Relaxed surfaces of BaAl2O4 (P6322)

Miller indices refer to the conventional cell with roughly a = 5.2 Å, c = 8.8 Å. A slab's termination, or an adsorbate's site, needn't be the most stable one. Unless it was free, the lattice is the bulk crystal's, which may come from another functional.

A (0001) slab (8 Al, 4 Ba and 16 O atoms), relaxed in r2SCAN with the first 14 atoms held:
28
Lattice="5.2032 0 0 -2.6016 4.5061 0 0 0 31.8485" pbc="T T F"
Ba 0 0 12.348
O 2.602 1.502 12.348
Al 2.602 1.502 14.091
O 1.84 0 14.572
O -0.92 1.594 14.572
O 1.682 2.913 14.572
Al 0 3.004 15.053
Ba 0 0 16.796
O 0 3.004 16.796
Al 0 3.004 18.539
O 3.363 0 19.02
O 0.92 1.594 19.02
O -1.682 2.913 19.02
Al 2.602 1.502 19.501
O 0 3.004 7.822
Ba 0 0 8.091
Al 0 3.004 9.55
O 0.915 1.591 10.12
O -1.681 2.918 10.12
O 0.766 4.503 10.12
Al 2.602 1.502 10.604
Ba 0 0 21.248
O 2.602 1.502 21.242
Al 2.602 1.502 22.994
O -0.925 1.615 23.423
O 1.665 2.897 23.423
O -0.74 4.499 23.423
Al 0 3.004 23.625

A (0001) slab (16 Al, 8 Ba and 32 O atoms), relaxed in r2SCAN with the first 32 atoms held:
56
Lattice="5.2032 0 0 0 9.0122 0 0 0 33.5914" pbc="T T F"
Ba 0 0 12.348
O 2.602 1.502 12.348
Ba 2.602 4.506 12.348
O 0 6.008 12.348
Al 2.602 1.502 14.091
Al 0 6.008 14.091
O 1.84 0 14.572
O 4.283 1.594 14.572
O 1.682 2.913 14.572
O 4.442 4.506 14.572
O 1.682 6.1 14.572
O 4.283 7.419 14.572
Al 0 3.004 15.053
Al 2.602 7.51 15.053
Ba 0 0 16.796
O 0 3.004 16.796
Ba 2.602 4.506 16.796
O 2.602 7.51 16.796
Al 0 3.004 18.539
Al 2.602 7.51 18.539
O 3.363 0 19.02
O 0.92 1.594 19.02
O 3.522 2.913 19.02
O 0.762 4.506 19.02
O 3.522 6.1 19.02
O 0.92 7.419 19.02
Al 2.602 1.502 19.501
Al 0 6.008 19.501
Ba 0 0 21.244
O 2.602 1.502 21.244
Ba 2.602 4.506 21.244
O 0 6.008 21.244
O 2.605 7.955 7.894
Ba 0.05 8.611 8.07
Al 2.657 7.443 9.551
O 1.059 1.524 9.917
Al 0.116 2.945 9.975
O 3.666 2.715 10.103
O 3.582 6.062 10.072
O 0.981 7.348 10.122
O 0.801 4.437 10.281
O 3.466 8.848 10.334
Al 2.691 1.363 10.594
Al 0.012 5.98 10.608
Al 2.59 1.474 22.984
Al 5.114 5.869 22.997
O 4.339 4.342 23.257
O 1.8 8.943 23.31
O 4.222 1.556 23.519
O 1.62 2.842 23.469
O 4.139 7.221 23.488
Al 2.486 7.452 23.617
O 1.542 6.03 23.675
Al 5.148 2.937 24.04
Ba 2.552 4.105 25.521
O 5.2 3.449 25.697

A (10-10) slab (12 Al, 6 Ba and 24 O atoms), relaxed in r2SCAN with the first 14 atoms held:
42
Lattice="5.2032 0 0 0 8.8957 0 0 0 27.8163" pbc="T T F"
Al 0 0.481 12.406
O 0 2.224 12.406
Al 0 3.967 12.406
O 1.682 0 12.498
O 3.522 4.448 12.498
O 4.283 0 13.817
O 0.92 4.448 13.817
Al 2.602 4.929 13.908
O 2.602 6.672 13.908
Al 2.602 8.415 13.908
O 1.84 0 15.41
Ba 0 2.224 15.41
O 3.363 4.448 15.41
Ba 0 6.672 15.41
O 2.602 2.224 7.808
O 0.984 4.671 8.011
O 4.219 8.672 8.011
Al 2.766 0.585 8.149
Al 2.437 3.863 8.149
O 3.565 4.45 9.277
O 1.638 8.893 9.277
Al 0.025 4.992 9.415
Al 5.179 8.351 9.415
O 0 6.672 9.856
O 4.417 0.127 10.875
O 0.786 4.321 10.875
Ba 2.602 6.672 10.884
Ba 2.602 2.224 11.102
Al 2.566 0.463 16.927
O 2.602 2.224 16.947
Al 2.637 3.985 16.927
O 0.992 4.571 16.997
O 4.211 8.772 16.997
O 1.575 0.031 18.321
O 3.628 4.417 18.321
Al 0.12 4.891 18.512
Al 5.083 8.452 18.512
O 0 6.672 18.596
Ba 2.602 6.672 19.616
Ba 2.602 2.224 19.754
O 4.18 0.138 19.862
O 1.024 4.31 19.862

A (10-12) slab (32 Al, 16 Ba and 64 O atoms), relaxed in r2SCAN with the first 44 atoms held:
112
Lattice="10.4064 0 0 0 12.6631 0 0 0 28.462" pbc="T T F"
O 4.283 5.115 12.185
O 9.486 5.115 12.185
O 3.522 11.447 12.185
O 8.725 11.447 12.185
Al 2.602 5.518 12.463
Al 7.805 5.518 12.463
Ba 2.602 1.48 12.648
Ba 7.805 1.48 12.648
Ba 0 7.811 12.648
Ba 5.203 7.811 12.648
Al 0 3.773 12.833
Al 5.203 3.773 12.833
O 1.682 4.176 13.112
O 6.885 4.176 13.112
O 0.92 10.508 13.112
O 6.123 10.508 13.112
Al 2.602 10.781 13.518
Al 7.805 10.781 13.518
O 2.602 6.742 13.703
O 7.805 6.742 13.703
O 4.442 3.042 14.231
O 9.645 3.042 14.231
O 3.363 9.374 14.231
O 8.566 9.374 14.231
O 2.602 12.005 14.759
O 7.805 12.005 14.759
Al 2.602 7.967 14.944
Al 7.805 7.967 14.944
O 1.682 1.908 15.35
O 6.885 1.908 15.35
O 0.92 8.24 15.35
O 6.123 8.24 15.35
Al 0 2.311 15.629
Al 5.203 2.311 15.629
Ba 2.602 4.604 15.814
Ba 7.805 4.604 15.814
Ba 0 10.936 15.814
Ba 5.203 10.936 15.814
Al 2.602 0.566 15.999
Al 7.805 0.566 15.999
O 4.283 0.969 16.277
O 9.486 0.969 16.277
O 3.522 7.301 16.277
O 8.725 7.301 16.277
O 9.902 10.156 8.255
O 2.582 6.005 8.502
O 6.722 7.532 8.67
Ba 1.731 11.209 8.777
O 0.977 1.543 8.851
O 7.983 4.668 9.014
O 6.064 2.399 9.106
Al 7.647 3.002 9.222
Al 2.56 1.982 9.278
O 1.627 8.685 9.272
Al 10.259 8.769 9.266
Ba 0.581 4.829 9.401
Ba 4.698 4.963 9.442
O 9.485 7.176 9.37
Al 7.889 6.456 9.48
O 3.727 0.785 9.553
Al 5.609 8.411 9.584
Ba 8.045 11.26 9.562
O 8.681 1.729 9.737
Al 2.532 7.262 9.679
O 2.765 3.463 9.987
O 4.209 7.632 10.119
Al 5.244 1.36 10.295
Al 10.326 1.36 10.257
O 5.725 9.913 10.404
O 0.347 12.362 10.715
O 9.963 9.564 10.839
O 6.019 12.586 10.964
O 7.1 6.335 11.065
O 1.868 6.41 11.12
O 0.116 2.401 11.652
O 5.166 2.397 11.711
Al 5.239 11.162 11.694
Al 10.332 10.996 11.772
Al 5.129 7.752 16.69
O 5.319 3.683 16.81
O 10.369 3.687 16.751
Al 0.036 7.585 16.768
O 7.071 12.337 17.342
O 1.896 12.412 17.397
O 0.815 6.162 17.498
O 4.76 9.184 17.623
O 5.55 6.385 17.747
O 0.521 8.834 18.058
Al 0.041 4.724 18.167
Al 5.123 4.725 18.205
O 9.412 11.116 18.343
O 7.968 2.622 18.475
O 3.477 4.356 18.725
Al 7.735 11.485 18.783
O 8.931 5.3 18.909
Ba 2.842 7.488 18.9
Al 0.405 10.336 18.878
Ba 9.901 1.121 19.02
Al 2.685 12.291 18.982
Ba 5.784 1.255 19.061
O 4.282 11.572 19.092
Al 2.443 3.082 19.24
Al 7.764 4.102 19.184
Al 5.056 9.978 19.196
O 6.83 10.062 19.19
O 2.78 1.416 19.448
O 0.861 3.686 19.356
O 6.18 4.541 19.611
Ba 6.934 7.539 19.685
O 1.518 11.216 19.792
O 7.785 0.079 19.96
O 4.698 8.591 20.207

A (11-20) slab (16 Al, 8 Ba and 32 O atoms), relaxed in r2SCAN with the first 24 atoms held:
56
Lattice="8.8957 0 0 0 9.0122 0 0 0 25.4448" pbc="T T F"
O 0 0 10.66
Al 0.481 1.502 11.422
O 2.224 1.502 11.422
Al 3.967 1.502 11.422
Ba 2.224 4.506 11.422
Ba 6.672 4.506 11.422
Al 4.929 7.51 11.422
O 6.672 7.51 11.422
Al 8.415 7.51 11.422
O 4.448 0 12.183
O 4.448 2.913 12.342
O 4.448 6.1 12.342
O 0 1.594 13.103
O 0 7.419 13.103
O 0 4.506 13.262
Ba 2.224 0 14.023
Ba 6.672 0 14.023
Al 4.929 3.004 14.023
O 6.672 3.004 14.023
Al 8.415 3.004 14.023
Al 0.481 6.008 14.023
O 2.224 6.008 14.023
Al 3.967 6.008 14.023
O 4.448 4.506 14.785
O 0.113 1.52 8.071
O 8.783 7.492 8.071
O 0 4.506 8.195
Ba 1.855 0.024 8.653
Ba 7.04 8.988 8.653
Al 8.488 2.979 8.807
Al 0.408 6.033 8.807
O 6.697 2.825 8.856
O 2.199 6.187 8.856
Al 5.07 2.953 9.07
Al 3.826 6.059 9.07
O 4.448 4.506 9.315
O 4.302 1.591 9.676
O 4.593 7.421 9.676
O 8.821 2.929 10.586
O 0.075 6.083 10.586
O 4.373 1.577 14.859
O 4.523 7.436 14.859
O 8.75 2.915 15.768
O 0.146 6.097 15.768
O 0 0 16.13
Al 0.622 1.553 16.375
Al 8.274 7.459 16.375
Al 4.04 1.527 16.638
O 2.249 1.681 16.589
O 6.647 7.331 16.589
Al 4.856 7.485 16.638
Ba 2.592 4.53 16.792
Ba 6.303 4.482 16.792
O 4.448 0 17.25
O 4.561 2.986 17.374
O 4.335 6.026 17.374
